Relaxed structures: Fm-3m Al(111) on P63/mmc Hf(0001)

9 cells of Al(111) on 7 of Hf(0001), with [01-1] along [5-4-10]; the film is strained by −0.2% and −0.2% in the plane and +0.3% along its normal. The learned potential PET-MAD placed the film on the substrate, for up to three pairs of terminations. DFT then relaxed up to 6 Å on each side of the interface, with the rest of the substrate held and the rest of the film rigid, and the same atoms of each slab alone.

The interface (Al54Hf35), relaxed in r2SCAN+rVV10:
89
Lattice="-1.5914 8.269 0 -6.3655 -5.5126 0 0 0 38.4" pbc="T T F"
Hf -6.369 -1.838 7.239
Hf -3.186 -1.838 7.239
Hf -4.778 0.919 7.239
Hf -1.595 0.919 7.239
Hf -6.369 3.675 7.239
Hf -3.186 3.675 7.239
Hf -1.595 6.431 7.239
Hf -6.366 -3.676 9.66
Hf -4.775 -0.92 9.66
Hf -1.592 -0.92 9.66
Hf -6.366 1.836 9.66
Hf -3.183 1.836 9.66
Hf -4.775 4.593 9.66
Hf -1.592 4.593 9.66
Hf -6.365 -1.837 12.223
Hf -3.183 -1.837 12.223
Hf -4.774 0.919 12.223
Hf -1.591 0.919 12.223
Hf -6.365 3.675 12.223
Hf -3.183 3.675 12.223
Hf -1.591 6.431 12.223
Hf -6.373 -3.653 14.719
Hf -4.778 -0.886 14.743
Hf -1.561 -0.922 14.74
Hf -3.174 1.833 14.715
Hf -4.8 4.579 14.742
Hf -1.603 4.596 14.724
Hf -6.365 1.844 14.794
Hf -3.187 -1.856 17.159
Hf -6.331 -1.814 17.228
Hf -1.602 0.868 17.211
Hf -4.662 0.974 17.238
Hf -6.506 3.736 17.233
Hf -3.228 3.684 17.22
Hf -1.595 6.289 17.253
Al -4.729 -2.249 19.602
Al -2.759 -0.336 19.599
Al -0.425 1.697 19.629
Al -3.091 2.22 19.62
Al -1.304 4.281 19.628
Al -3.69 5.268 19.602
Al -5.621 0.41 19.737
Al -5.542 3.163 19.722
Al -1.619 7.361 19.757
Al -5.292 -3.682 21.942
Al -3.204 -1.833 21.946
Al -3.746 0.891 21.938
Al -1.608 2.753 21.936
Al -2.149 5.529 21.934
Al -5.876 -0.945 21.98
Al -1.096 0.024 21.966
Al -6.377 1.829 21.995
Al -4.223 3.668 21.965
Al -6.366 -2.412 24.25
Al -4.244 -0.574 24.25
Al -6.896 0.345 24.25
Al -2.122 1.264 24.25
Al -4.774 2.182 24.25
Al -7.426 3.101 24.25
Al -2.652 4.02 24.25
Al -5.305 4.939 24.25
Al -3.183 6.776 24.25
Al -4.774 -2.105 26.553
Al -2.652 -0.268 26.553
Al -5.305 0.651 26.553
Al -0.531 1.57 26.553
Al -3.183 2.489 26.553
Al -5.835 3.407 26.553
Al -1.061 4.326 26.553
Al -3.713 5.245 26.553
Al -1.591 7.082 26.553
Al -5.302 -3.637 28.853
Al -3.18 -1.799 28.853
Al -5.832 -0.88 28.853
Al -1.058 0.038 28.853
Al -3.711 0.957 28.853
Al -6.363 1.876 28.853
Al -1.589 2.795 28.853
Al -4.241 3.713 28.853
Al -2.119 5.551 28.853
Al -6.366 -2.416 31.174
Al -4.244 -0.578 31.174
Al -6.896 0.34 31.174
Al -2.122 1.259 31.174
Al -4.774 2.178 31.174
Al -7.427 3.097 31.174
Al -2.653 4.016 31.174
Al -5.305 4.934 31.174
Al -3.183 6.772 31.174

The strained slab of Fm-3m Al(111) alone (Al54), relaxed in r2SCAN+rVV10:
54
Lattice="-1.5914 8.269 0 -6.3655 -5.5126 0 0 0 25.6" pbc="T T F"
Al -4.812 -2.183 7.002
Al -2.691 -0.346 7.002
Al -5.343 0.573 7.002
Al -0.569 1.492 7.002
Al -3.221 2.41 7.002
Al -5.873 3.329 7.002
Al -1.099 4.248 7.002
Al -3.752 5.167 7.002
Al -1.63 7.004 7.002
Al -5.339 -3.704 9.351
Al -3.217 -1.866 9.351
Al -5.869 -0.948 9.351
Al -1.095 -0.029 9.351
Al -3.748 0.89 9.351
Al -6.4 1.809 9.351
Al -1.626 2.728 9.351
Al -4.278 3.646 9.351
Al -2.156 5.484 9.351
Al -6.391 -2.456 11.648
Al -4.269 -0.619 11.648
Al -6.921 0.3 11.648
Al -2.147 1.219 11.648
Al -4.8 2.138 11.648
Al -7.452 3.056 11.648
Al -2.678 3.975 11.648
Al -5.33 4.894 11.648
Al -3.208 6.732 11.648
Al -4.8 -2.15 13.951
Al -2.678 -0.312 13.951
Al -5.33 0.606 13.951
Al -0.556 1.525 13.951
Al -3.208 2.444 13.951
Al -5.861 3.363 13.951
Al -1.086 4.281 13.951
Al -3.739 5.2 13.951
Al -1.617 7.038 13.951
Al -5.327 -3.681 16.251
Al -3.205 -1.844 16.251
Al -5.858 -0.925 16.251
Al -1.084 -0.006 16.251
Al -3.736 0.913 16.251
Al -6.388 1.831 16.251
Al -1.614 2.75 16.251
Al -4.266 3.669 16.251
Al -2.145 5.506 16.251
Al -6.391 -2.461 18.572
Al -4.269 -0.623 18.572
Al -6.922 0.296 18.572
Al -2.148 1.214 18.572
Al -4.8 2.133 18.572
Al -7.452 3.052 18.572
Al -2.678 3.971 18.572
Al -5.33 4.89 18.572
Al -3.208 6.727 18.572
